Relaxed structures from a DFT study of S substituting for Si at the coincidence interface of B20 CoSi(001) with O-terminated α-quartz SiO2(0001)

They can include metastable forms and reference structures, such as a clean host or a free molecule. Learned potentials proposed many of the starting structures, and made any amorphous part.

A periodic cell (Co81O84SSi115), relaxed in r2SCAN with the first 53 atoms held:
281
Lattice="8.7644 0 0 -4.3822 17.5288 0 0.4487 0.4788 22.386" pbc="T T T"
Si 4.961 2.106 0.055
Si 5.24 7.024 0.192
Co 1.742 8.999 0.379
Si 0.798 11.449 0.407
Si 0.875 2.585 0.453
Si -3.545 15.672 0.505
Si 0.904 15.664 0.513
Co 1.72 0.313 0.612
Co 6.08 4.742 0.554
Co 1.71 4.808 0.555
Si 0.775 6.864 0.585
Co 6.117 9.206 0.722
Co 1.696 13.531 0.729
Co 6.09 0.322 0.773
Co -2.66 13.545 0.801
Si -0.496 4.602 1.247
Si 8.269 0.207 1.279
Si -0.508 8.976 1.32
Si 3.877 13.313 1.329
Si 3.868 0.141 1.441
Co 3.057 2.437 1.383
Si 3.843 4.599 1.356
Co -1.408 6.84 1.446
Co 3.075 6.915 1.446
Si 3.875 9.056 1.356
Co -1.292 11.284 1.366
Si -0.504 13.457 1.439
Co 7.423 2.461 1.516
Co 2.893 11.208 1.535
Co -1.381 15.606 1.588
Co 3.031 15.618 1.562
Si 5.923 9.866 20.24
Si 1.779 1.91 20.289
Si 1.935 6.838 20.293
Si 1.665 12.05 20.29
Si -2.712 14.77 20.303
Si 1.408 17.558 20.334
Si 5.902 5.007 20.362
O 5.599 11.293 20.96
O 2.257 5.487 21.055
O 2.32 0.68 21.152
O 5.605 1.396 21.216
O 0.958 2.953 21.24
O -2.026 13.551 21.185
O 5.63 6.295 21.336
O 5.339 15.816 21.296
O 1.158 16.252 21.252
O 1.503 8 21.426
O 6.083 8.739 21.401
O 1.635 10.843 21.438
O 1.351 13.187 21.415
O 6.093 3.86 21.544
Si -2.283 12.115 22.076
Co 0.837 1.566 2.687
Co 5.192 1.589 2.737
Si 1.707 3.796 2.691
Si 6.036 3.792 2.655
Co 0.839 5.941 2.711
Co 5.184 5.952 2.687
Si 1.686 8.197 2.694
Si 6.035 8.171 2.726
Co 0.753 10.284 2.694
Co 5.191 10.338 2.789
Si -2.738 12.513 2.776
Si 1.657 12.565 2.791
Co 0.802 14.725 2.842
Co 5.15 14.71 2.784
Si -2.723 16.943 2.785
Si 1.686 16.94 2.814
Si -1.329 5.949 3.526
Si 3.065 5.973 3.542
Si -1.36 10.353 3.536
Si 3.052 1.585 3.56
Si 7.443 1.588 3.57
Co -0.405 3.723 3.599
Co 3.936 3.712 3.604
Co -0.446 8.093 3.619
Co 3.935 8.115 3.636
Si 3.034 10.351 3.585
Si -1.353 14.733 3.646
Si 3.038 14.732 3.634
Co -0.463 12.483 3.668
Co 3.904 12.48 3.683
Co -0.451 16.872 3.702
Co 3.943 16.883 3.678
Co 1.74 0.27 4.94
Co 6.137 0.259 4.947
Si 5.263 2.396 4.942
Co 1.758 4.629 4.875
Co 6.138 4.626 4.861
Si 0.882 6.774 4.928
Si 5.256 6.76 4.915
Co 1.72 9.025 4.891
Co 6.096 9.018 4.892
Co -2.666 13.409 4.944
Si 0.875 2.395 4.954
Si 0.848 11.161 4.958
Si 5.228 11.172 4.978
Co 1.725 13.398 4.967
Si -3.538 15.559 5.017
Si 0.863 15.56 5.037
Si -0.491 4.592 5.73
Si 3.893 4.572 5.734
Si -0.535 8.981 5.739
Si 3.861 0.208 5.841
Si 8.248 0.203 5.831
Co 3.021 2.422 5.833
Co 7.403 2.449 5.808
Co -1.364 6.832 5.785
Co 3.012 6.821 5.802
Si 3.855 8.971 5.762
Co -1.396 11.225 5.814
Si -0.516 13.363 5.813
Si 3.855 13.352 5.824
Co 2.951 11.222 5.854
Co -1.393 15.627 5.873
Co 2.993 15.61 5.883
Co 5.218 5.891 7.049
Co 0.776 1.529 7.106
Co 5.216 1.511 7.069
Si 1.703 3.729 7.116
Co 0.844 5.905 7.074
Si 6.04 8.136 7.072
Co 0.787 10.233 7.065
Co 5.151 10.292 7.087
Co 0.81 14.672 7.14
Si 6.105 3.715 7.177
Si 1.693 8.123 7.16
Si -2.74 12.541 7.195
Co 5.146 14.702 7.154
Si -2.717 16.919 7.226
Si 1.684 16.944 7.297
Si 1.63 12.464 7.37
Co 3.959 3.729 7.917
Co -0.404 3.762 7.95
Si 3.07 5.928 7.923
Si -1.281 5.984 7.909
Si 2.988 10.271 7.924
Si -1.368 14.658 7.891
Si 7.407 1.523 8.002
Co -0.463 8.141 8.038
Co 3.922 8.055 8.02
Si -1.308 10.422 7.956
Co -0.56 12.535 8.036
Co 3.887 12.472 8.012
Si 2.938 14.642 7.952
Si 3.173 1.584 8.068
Co 3.896 16.882 8.121
Co -0.44 16.853 8.164
Co 6.1 9.035 9.142
Co 1.702 0.368 9.229
Co 6.207 4.721 9.199
Co 1.743 4.622 9.258
Si 5.295 6.76 9.313
Co -2.747 13.364 9.347
Si 0.889 6.754 9.389
Co 1.829 8.901 9.393
Si 5.211 11.117 9.437
Co 1.683 15.956 9.414
Si 0.808 2.432 9.514
Co 0.642 11.025 9.473
Co 5.466 0.827 9.592
Co 1.841 13.292 9.61
Si -2.716 15.695 9.731
Co 3.938 14.968 9.833
Co 7.228 2.65 9.871
Si 4.069 4.64 9.925
Co -0.525 14.865 9.914
S -0.701 9.121 9.991
Co 2.907 11.083 9.959
Co 3.117 2.497 10.101
Co -1.297 6.975 10.092
Si 4.007 9.015 10.135
Si -0.467 4.7 10.164
Co 3.018 6.66 10.217
Si 3.157 17.499 10.213
Si -0.792 12.618 10.384
Si -0.852 17.599 10.476
Si 4.045 12.902 10.602
Si 1.673 14.735 11.277
Si 5.69 2.099 11.384
Si 1.933 5.095 11.409
Si 1.682 10.03 11.486
O 4.079 8.036 11.556
O 3.816 17.671 11.729
O 0.24 4.951 11.875
O -1.152 12.182 11.947
O 4.262 2.702 12.007
O 7.14 6.781 11.956
O 0.169 15 11.987
O -1.112 17.209 12.086
O 4.273 12.747 12.232
O 0.31 10.055 12.368
O 2.549 14.712 12.663
O 6.537 1.869 12.785
O 2.552 4.502 12.788
O 2.672 9.775 12.782
Si -0.669 5.978 12.913
Si 7.887 0.996 13.083
Si 3.704 8.576 13.071
Si -0.496 11.243 13.095
Si -0.458 16.081 13.053
Si 3.665 3.462 13.331
Si 3.661 13.748 13.341
O 0.368 1.93 13.551
O 0.471 6.842 13.661
O 4.989 9.175 13.794
O 4.817 14.686 13.92
O 0.655 16.817 13.94
O 7.373 4.988 13.963
O 3.025 7.411 13.958
O 0.505 12.177 13.952
O -1.438 15.267 14.033
O 4.809 4.276 14.088
O -1.536 10.494 14.056
O 2.925 2.363 14.233
O 3.162 17.532 14.31
O 3.008 12.869 14.518
Si 1.642 7.072 14.748
Si 1.432 2.043 14.783
Si 6.1 9.669 14.841
Si 6.153 4.582 14.936
Si -2.668 14.661 14.887
Si 1.793 17.094 15.048
Si 1.627 12.288 15.105
O 1.482 0.619 15.512
O -2.401 13.163 15.452
O 1.852 5.738 15.618
O 6.652 8.345 15.597
O 6.551 3.249 15.743
O 1.23 8.301 15.706
O 1.95 10.842 15.728
O 1.056 3.222 15.822
O 2.103 15.732 15.849
O 5.85 5.817 15.93
O 5.494 10.688 15.942
O 5.67 0.752 16.028
O 1.077 13.305 16.236
O -2.987 15.579 16.163
Si 1.432 4.563 16.647
Si 1.485 9.595 16.629
Si 5.871 12.119 16.599
Si 6.133 7.231 16.656
Si -3.023 17.087 16.714
Si 6.017 2.138 16.796
Si 1.499 14.703 16.938
O 4.74 7.712 17.32
O 4.518 12.626 17.322
O 0.109 9.991 17.374
O 4.699 2.706 17.524
O 0.104 4.968 17.472
O 4.34 17.262 17.5
O 2.693 4.38 17.636
O 0.178 15.359 17.572
O -1.72 17.273 17.644
O 2.641 9.29 17.705
O -1.688 11.928 17.676
O 7.271 7.048 17.787
O 7.196 1.884 17.863
O 2.642 14.394 18.039
Si 3.822 8.462 18.415
Si -0.635 10.954 18.429
Si 3.78 3.58 18.526
Si 3.784 13.373 18.549
Si -0.678 16.381 18.49
Si 8.162 0.805 18.584
Si -0.533 5.989 18.551
O 0.701 1.547 19.135
O 0.331 17.459 19.141
O 4.729 9.518 19.237
O 0.455 11.842 19.24
O 4.742 4.634 19.326
O 0.65 6.78 19.292
O 4.918 14.176 19.342
O 3.195 7.397 19.44
O -1.436 10.001 19.464
O 3.048 12.27 19.5
O -1.504 15.445 19.504
O 3.043 2.635 19.575
O 7.306 5.17 19.601
O 2.908 17.575 19.717

A periodic cell (Co81O84SSi115), relaxed in r2SCAN with the first 53 atoms held:
281
Lattice="8.7644 0 0 -4.3822 17.5288 0 0.4487 0.4788 22.386" pbc="T T T"
Si 4.961 2.106 0.055
Si 5.24 7.024 0.192
Co 1.742 8.999 0.379
Si 0.798 11.449 0.407
Si 0.875 2.585 0.453
Si -3.545 15.672 0.505
Si 0.904 15.664 0.513
Co 1.72 0.313 0.612
Co 6.08 4.742 0.554
Co 1.71 4.808 0.555
Si 0.775 6.864 0.585
Co 6.117 9.206 0.722
Co 1.696 13.531 0.729
Co 6.09 0.322 0.773
Co -2.66 13.545 0.801
Si -0.496 4.602 1.247
Si 8.269 0.207 1.279
Si -0.508 8.976 1.32
Si 3.877 13.313 1.329
Si 3.868 0.141 1.441
Co 3.057 2.437 1.383
Si 3.843 4.599 1.356
Co -1.408 6.84 1.446
Co 3.075 6.915 1.446
Si 3.875 9.056 1.356
Co -1.292 11.284 1.366
Si -0.504 13.457 1.439
Co 7.423 2.461 1.516
Co 2.893 11.208 1.535
Co -1.381 15.606 1.588
Co 3.031 15.618 1.562
Si 5.923 9.866 20.24
Si 1.779 1.91 20.289
Si 1.935 6.838 20.293
Si 1.665 12.05 20.29
Si -2.712 14.77 20.303
Si 1.408 17.558 20.334
Si 5.902 5.007 20.362
O 5.599 11.293 20.96
O 2.257 5.487 21.055
O 2.32 0.68 21.152
O 5.605 1.396 21.216
O 0.958 2.953 21.24
O -2.026 13.551 21.185
O 5.63 6.295 21.336
O 5.339 15.816 21.296
O 1.158 16.252 21.252
O 1.503 8 21.426
O 6.083 8.739 21.401
O 1.635 10.843 21.438
O 1.351 13.187 21.415
O 6.093 3.86 21.544
Si -2.283 12.115 22.076
Co 0.833 1.569 2.686
Co 5.185 1.592 2.734
Si 1.7 3.799 2.693
Si 6.031 3.793 2.653
Co 0.833 5.942 2.712
Co 5.176 5.953 2.686
Si 1.684 8.197 2.693
Si 6.035 8.171 2.727
Co 0.754 10.284 2.694
Co 5.194 10.338 2.789
Si -2.736 12.511 2.774
Si 1.659 12.564 2.79
Co 0.804 14.725 2.837
Co 5.152 14.71 2.779
Si -2.724 16.945 2.78
Si 1.685 16.941 2.809
Si -1.335 5.95 3.526
Si 3.053 5.975 3.545
Si -1.358 10.353 3.541
Si 3.044 1.591 3.558
Si 7.438 1.592 3.568
Co -0.414 3.726 3.602
Co 3.924 3.718 3.604
Co -0.447 8.095 3.618
Co 3.932 8.116 3.635
Si 3.039 10.352 3.585
Si -1.352 14.73 3.639
Si 3.039 14.73 3.629
Co -0.46 12.478 3.668
Co 3.911 12.478 3.682
Co -0.454 16.876 3.695
Co 3.942 16.887 3.671
Co 1.728 0.278 4.931
Co 6.129 0.264 4.935
Si 5.245 2.399 4.931
Co 1.737 4.632 4.883
Co 6.12 4.628 4.855
Si 0.865 6.771 4.936
Si 5.244 6.767 4.914
Co 1.725 9.027 4.887
Co 6.098 9.02 4.893
Co -2.66 13.406 4.939
Si 0.865 2.405 4.957
Si 0.853 11.161 4.961
Si 5.24 11.169 4.986
Co 1.729 13.398 4.965
Si -3.539 15.557 5.003
Si 0.862 15.561 5.024
Si -0.51 4.591 5.749
Si 3.866 4.58 5.736
Si -0.534 8.979 5.74
Si 3.843 0.211 5.825
Si 8.243 0.21 5.815
Co 2.992 2.436 5.84
Co 7.392 2.465 5.809
Co -1.383 6.816 5.766
Co 2.995 6.826 5.803
Si 3.862 8.972 5.766
Co -1.383 11.219 5.841
Co 2.966 11.222 5.846
Si -0.51 13.362 5.804
Si 3.862 13.352 5.816
Co -1.395 15.628 5.852
Co 2.993 15.61 5.865
Co 5.182 1.509 7.044
Co 5.181 5.915 7.039
Co 0.768 1.539 7.109
Si 6.051 3.729 7.126
Co 0.813 5.891 7.095
Si 1.687 8.126 7.144
Si 6.052 8.144 7.09
Co 0.809 10.248 7.066
Co 5.163 10.287 7.104
Co 0.821 14.682 7.13
Co 5.151 14.7 7.138
Si 1.673 3.742 7.172
Si -2.726 12.533 7.189
Si -2.728 16.918 7.203
Si 1.664 16.941 7.269
Si 1.65 12.484 7.353
Si 7.349 1.52 7.944
Co 3.934 3.734 7.908
Si 3.033 5.941 7.936
Si 7.448 6.005 7.923
Co -0.457 8.094 7.931
Si 2.996 10.293 7.924
Si -1.366 14.663 7.859
Si 2.963 14.665 7.94
Co -0.454 3.738 8.047
Co 3.907 8.08 8.024
Si -1.249 10.415 8.028
Co 3.909 12.478 8.005
Co -0.541 12.576 8.027
Si 3.153 1.578 8.059
Co 3.884 16.901 8.068
Co -0.46 16.832 8.152
Co 6.141 4.691 9.141
Co 1.697 0.319 9.219
Co 6.133 9.048 9.162
Co 1.721 4.675 9.335
Si 5.306 6.785 9.316
Co -2.733 13.368 9.328
Si 0.84 6.828 9.419
Co 1.764 8.94 9.376
Si 5.244 11.117 9.439
Co 1.726 15.985 9.402
Co 5.439 0.768 9.545
Si 0.869 2.381 9.496
Co 0.679 11.114 9.461
Co 1.919 13.353 9.579
Si -2.625 15.666 9.741
Co 3.997 15.033 9.807
Co 7.247 2.451 9.901
Si 4.01 4.673 9.912
Co -0.467 14.761 9.876
Si -0.507 9.111 9.985
Co 2.942 11.095 9.954
Co 3.123 2.48 10.085
Si 4.013 9.042 10.142
S -0.775 4.399 10.184
Co 3.018 6.736 10.165
Co -1.309 7.018 10.173
Si 3.255 17.572 10.194
Si -0.837 12.56 10.387
Si -0.856 17.606 10.466
Si 4.073 12.949 10.554
Si 1.689 14.775 11.254
Si 5.694 1.933 11.388
Si 1.515 10.075 11.385
Si 1.975 5.265 11.521
O 4.009 8.119 11.592
O 3.858 17.584 11.754
O 4.305 2.61 11.978
O 7.206 6.824 11.992
O -1.203 12.175 11.959
O 0.184 14.984 11.976
O -1.101 17.187 12.068
O 0.092 9.932 12.244
O 4.283 12.776 12.184
O 0.648 5.377 12.421
O 2.968 4.657 12.649
O 2.577 14.756 12.628
O 2.496 9.88 12.702
O 6.495 1.702 12.804
Si -0.466 16.054 13.043
Si 7.885 0.898 13.1
Si -0.647 6.114 13.072
Si 3.472 8.644 13.064
Si -0.651 11.132 13.068
Si 3.75 3.425 13.293
Si 3.627 13.732 13.311
O 0.293 1.907 13.578
O 2.669 7.452 13.792
O 7.34 4.971 13.93
O -1.791 10.398 13.908
O 4.661 9.175 13.98
O 0.382 11.93 14.015
O 4.762 14.619 13.993
O -1.485 15.23 13.973
O 0.623 16.778 13.972
O 2.823 2.405 14.102
O 0.03 7.148 14.132
O 4.885 4.053 14.201
O 3.174 17.429 14.324
O 2.88 12.807 14.387
Si 1.396 2.049 14.766
Si 1.469 7.126 14.846
Si 5.924 9.643 14.857
Si -2.678 14.642 14.892
Si 6.208 4.538 14.977
Si 1.56 12.217 15.083
Si 1.782 17.067 15.061
O 1.51 0.622 15.493
O 1.794 5.703 15.534
O -2.373 13.156 15.473
O 6.534 8.339 15.587
O 1.054 3.196 15.849
O 6.683 3.26 15.838
O 2.002 10.838 15.783
O 5.826 5.787 15.936
O 2.076 15.713 15.877
O 5.696 0.771 16.005
O 1.398 8.265 15.968
O 5.481 10.706 15.987
O 1.029 13.288 16.178
O -2.959 15.589 16.153
Si 1.422 4.567 16.627
Si 5.864 12.137 16.626
Si 6.074 7.211 16.655
Si -3.013 17.099 16.702
Si 6.04 2.139 16.815
Si 1.526 9.647 16.751
Si 1.455 14.663 16.929
O 4.668 7.699 17.309
O 4.501 12.668 17.309
O 0.097 10.051 17.38
O 4.697 2.721 17.494
O 0.104 4.996 17.462
O 4.346 17.267 17.487
O 2.696 4.409 17.612
O 0.135 15.325 17.561
O -1.719 17.282 17.647
O -1.723 11.956 17.732
O 7.23 7.054 17.782
O 7.157 1.844 17.933
O 2.639 9.424 17.887
O 2.582 14.349 18.045
Si 3.811 8.471 18.44
Si 3.774 3.59 18.503
Si -0.546 6.008 18.541
Si -0.651 10.985 18.456
Si -0.683 16.376 18.485
Si 8.162 0.775 18.604
Si 3.767 13.378 18.557
O 0.695 1.527 19.15
O 0.345 17.443 19.128
O 4.77 9.499 19.223
O 0.449 11.876 19.246
O 4.741 4.626 19.326
O 0.643 6.792 19.292
O 4.9 14.191 19.346
O 3.027 2.64 19.546
O 3.203 7.391 19.455
O -1.419 10.014 19.494
O 3.057 12.261 19.514
O -1.507 15.451 19.509
O 7.304 5.18 19.598
O 2.92 17.536 19.741

A periodic cell (Co81O84SSi115), relaxed in r2SCAN with the first 53 atoms held:
281
Lattice="8.7644 0 0 -4.3822 17.5288 0 0.4487 0.4788 22.386" pbc="T T T"
Si 4.961 2.106 0.055
Si 5.24 7.024 0.192
Co 1.742 8.999 0.379
Si 0.798 11.449 0.407
Si 0.875 2.585 0.453
Si -3.545 15.672 0.505
Si 0.904 15.664 0.513
Co 1.72 0.313 0.612
Co 6.08 4.742 0.554
Co 1.71 4.808 0.555
Si 0.775 6.864 0.585
Co 6.117 9.206 0.722
Co 1.696 13.531 0.729
Co 6.09 0.322 0.773
Co -2.66 13.545 0.801
Si -0.496 4.602 1.247
Si 8.269 0.207 1.279
Si -0.508 8.976 1.32
Si 3.877 13.313 1.329
Si 3.868 0.141 1.441
Co 3.057 2.437 1.383
Si 3.843 4.599 1.356
Co -1.408 6.84 1.446
Co 3.075 6.915 1.446
Si 3.875 9.056 1.356
Co -1.292 11.284 1.366
Si -0.504 13.457 1.439
Co 7.423 2.461 1.516
Co 2.893 11.208 1.535
Co -1.381 15.606 1.588
Co 3.031 15.618 1.562
Si 5.923 9.866 20.24
Si 1.779 1.91 20.289
Si 1.935 6.838 20.293
Si 1.665 12.05 20.29
Si -2.712 14.77 20.303
Si 1.408 17.558 20.334
Si 5.902 5.007 20.362
O 5.599 11.293 20.96
O 2.257 5.487 21.055
O 2.32 0.68 21.152
O 5.605 1.396 21.216
O 0.958 2.953 21.24
O -2.026 13.551 21.185
O 5.63 6.295 21.336
O 5.339 15.816 21.296
O 1.158 16.252 21.252
O 1.503 8 21.426
O 6.083 8.739 21.401
O 1.635 10.843 21.438
O 1.351 13.187 21.415
O 6.093 3.86 21.544
Si -2.283 12.115 22.076
Co 0.827 1.567 2.685
Co 5.189 1.59 2.742
Si 1.703 3.798 2.687
Si 6.034 3.793 2.655
Co 0.833 5.945 2.706
Co 5.183 5.954 2.684
Si 1.687 8.204 2.687
Si 6.037 8.175 2.726
Co 0.754 10.29 2.692
Co 5.194 10.343 2.789
Si -2.736 12.517 2.778
Si 1.66 12.57 2.792
Co 0.803 14.73 2.841
Co 5.15 14.712 2.784
Si -2.724 16.947 2.786
Si 1.687 16.948 2.819
Si -1.335 5.953 3.523
Si 3.064 5.981 3.537
Si -1.358 10.359 3.54
Si 3.043 1.597 3.553
Si 7.434 1.593 3.578
Co -0.412 3.724 3.593
Co 3.936 3.725 3.597
Co -0.446 8.103 3.611
Co 3.938 8.123 3.633
Si 3.042 10.362 3.585
Si -1.354 14.74 3.643
Si 3.038 14.738 3.635
Co -0.463 12.485 3.666
Co 3.911 12.489 3.689
Co -0.453 16.89 3.705
Co 3.94 16.891 3.678
Co 1.724 0.288 4.938
Co 1.755 4.64 4.857
Co 6.12 4.631 4.856
Si 0.882 6.785 4.911
Si 5.251 6.768 4.914
Co 1.73 9.038 4.879
Co 6.096 9.029 4.892
Co -2.672 13.418 4.947
Co 6.122 0.28 4.965
Si 0.861 2.406 4.96
Si 5.236 2.402 4.966
Si 0.853 11.17 4.959
Si 5.237 11.179 4.989
Co 1.728 13.408 4.967
Si -3.544 15.573 5.019
Si 0.86 15.579 5.031
Si -0.499 4.598 5.708
Si 3.878 4.576 5.742
Si -0.532 8.988 5.731
Si 8.231 0.217 5.83
Si 3.841 0.257 5.844
Co 3.009 2.457 5.758
Co 7.371 2.465 5.829
Co -1.376 6.831 5.755
Co 3.014 6.835 5.785
Si 3.864 8.985 5.762
Co -1.391 11.226 5.841
Si -0.514 13.364 5.795
Si 3.86 13.374 5.832
Co -1.401 15.644 5.835
Co 2.965 11.236 5.852
Co 2.993 15.627 5.884
Co 0.83 5.909 7.029
Co 0.722 1.526 7.104
Co 5.165 1.535 7.149
Si 1.714 3.685 7.126
Co 5.191 5.913 7.055
Si 1.693 8.133 7.124
Si 6.059 8.154 7.085
Co 0.809 10.246 7.058
Co 5.159 10.294 7.11
Co 0.814 14.681 7.123
Si 6.079 3.758 7.17
Si -2.745 12.546 7.195
Co 5.146 14.752 7.173
Si -2.683 16.994 7.233
Si 1.717 16.93 7.302
Si 1.64 12.486 7.358
Si -1.393 14.666 7.814
Co -0.412 3.807 7.912
Si -1.283 6.013 7.9
Si 3.058 5.97 7.915
Co -0.447 8.102 7.928
Si 2.991 10.293 7.926
Si 7.416 1.583 8.036
Co 3.936 3.722 7.955
Co 3.908 8.09 8.02
Si -1.248 10.417 8.022
Co 3.891 12.496 8.025
Co -0.551 12.576 8.021
Si 2.919 14.654 7.962
Co -0.381 16.809 8.058
Co 3.893 16.937 8.211
S 3.866 1.62 8.88
Co 2.042 0.5 9.17
Co 1.669 4.723 9.154
Co 6.201 4.767 9.187
Co 6.142 9.052 9.165
Si 5.323 6.836 9.314
Co -2.741 13.369 9.342
Si 0.76 2.431 9.432
Si 0.836 6.825 9.424
Co 1.768 8.914 9.378
Co 0.671 11.081 9.439
Si 5.235 11.109 9.43
Co 5.725 0.675 9.542
Co 1.625 15.845 9.541
Co 1.848 13.286 9.649
Si -2.732 15.765 9.638
Co -0.533 14.73 9.778
Co 3.968 14.947 9.812
Co 7.203 2.782 9.859
Si 4.101 4.765 9.938
Si -0.502 9.122 9.997
Co 2.923 11.063 9.974
Co -1.3 7.003 10.142
Si 4.019 9.025 10.141
Co 2.864 2.911 10.239
Si -0.461 4.772 10.16
Co 2.999 6.693 10.189
Si -0.857 12.524 10.377
Si -0.593 16.937 10.417
Si 3.266 17.098 10.414
Si 4.074 12.874 10.602
Si 5.766 2.035 11.363
Si 2.048 4.898 11.37
Si 1.603 9.992 11.412
Si 1.622 14.627 11.387
O 4.045 8.071 11.574
O 0.318 4.899 11.847
O 3.91 17.601 11.833
O 4.265 2.576 11.918
O 7.205 6.721 11.986
O -1.209 12.125 11.952
O -0.928 17.002 12.048
O 0.136 9.925 12.205
O 4.341 12.692 12.223
O 0.275 14.742 12.343
O 2.71 14.716 12.617
O 6.583 1.812 12.781
O 2.657 4.516 12.849
O 2.495 9.714 12.777
Si -0.57 5.917 12.913
Si 7.938 0.976 13.142
Si 3.642 8.619 13.075
Si -0.534 11.152 13.055
Si -0.361 15.976 13.184
Si 3.739 3.38 13.273
Si 3.742 13.703 13.332
O 0.412 1.93 13.57
O 0.553 6.818 13.634
O 4.894 9.324 13.769
O 0.577 11.996 13.863
O 4.902 14.616 13.932
O 4.952 4.14 13.984
O 7.487 4.946 13.994
O 3.078 7.434 14.013
O 0.709 16.839 14.01
O -1.537 10.444 14.075
O 2.989 2.304 14.201
O -1.402 15.327 14.216
O 3.213 17.553 14.397
O 3.027 12.83 14.479
Si 1.5 2.024 14.784
Si 1.678 7.073 14.759
Si 6.049 9.663 14.833
Si 6.223 4.523 14.905
Si -2.649 14.649 14.973
Si 1.643 12.246 15.054
Si 1.842 17.097 15.121
O 1.522 0.599 15.517
O 6.554 8.29 15.524
O -2.359 13.151 15.524
O 1.868 5.758 15.656
O 1.216 8.314 15.682
O 1.144 3.213 15.818
O 6.608 3.216 15.762
O 1.979 10.85 15.774
O 5.833 5.758 15.875
O 2.151 15.719 15.891
O 5.513 10.669 15.977
O 5.709 0.736 16.112
O 1.044 13.315 16.117
O -3.073 15.557 16.225
Si 6.112 7.17 16.612
Si 1.495 9.582 16.635
Si 5.885 12.096 16.642
Si 1.456 4.56 16.657
Si -3.042 17.085 16.729
Si 6.033 2.148 16.835
Si 1.482 14.663 16.911
O 4.744 7.639 17.335
O 4.525 12.601 17.346
O 0.119 9.968 17.39
O 4.694 2.729 17.509
O 0.112 4.926 17.476
O 0.162 15.329 17.545
O 4.313 17.313 17.486
O 2.699 4.403 17.668
O 7.294 7.012 17.706
O 2.658 9.246 17.693
O -1.686 11.903 17.724
O -1.735 17.249 17.659
O 7.177 1.932 17.947
O 2.591 14.304 18.032
Si 3.84 8.431 18.413
Si -0.621 10.928 18.449
Si 3.781 3.583 18.535
Si -0.526 5.977 18.527
Si -0.674 16.358 18.482
Si 8.154 0.825 18.606
Si 3.781 13.351 18.563
O 0.708 1.549 19.137
O 0.344 17.434 19.128
O 4.756 9.504 19.209
O 0.471 11.838 19.229
O 4.742 4.633 19.334
O 0.657 6.774 19.273
O 4.901 14.192 19.342
O 3.209 7.397 19.463
O -1.414 9.986 19.497
O 3.068 12.249 19.531
O -1.492 15.426 19.507
O 3.051 2.626 19.577
O 7.299 5.189 19.59
O 2.916 17.571 19.733
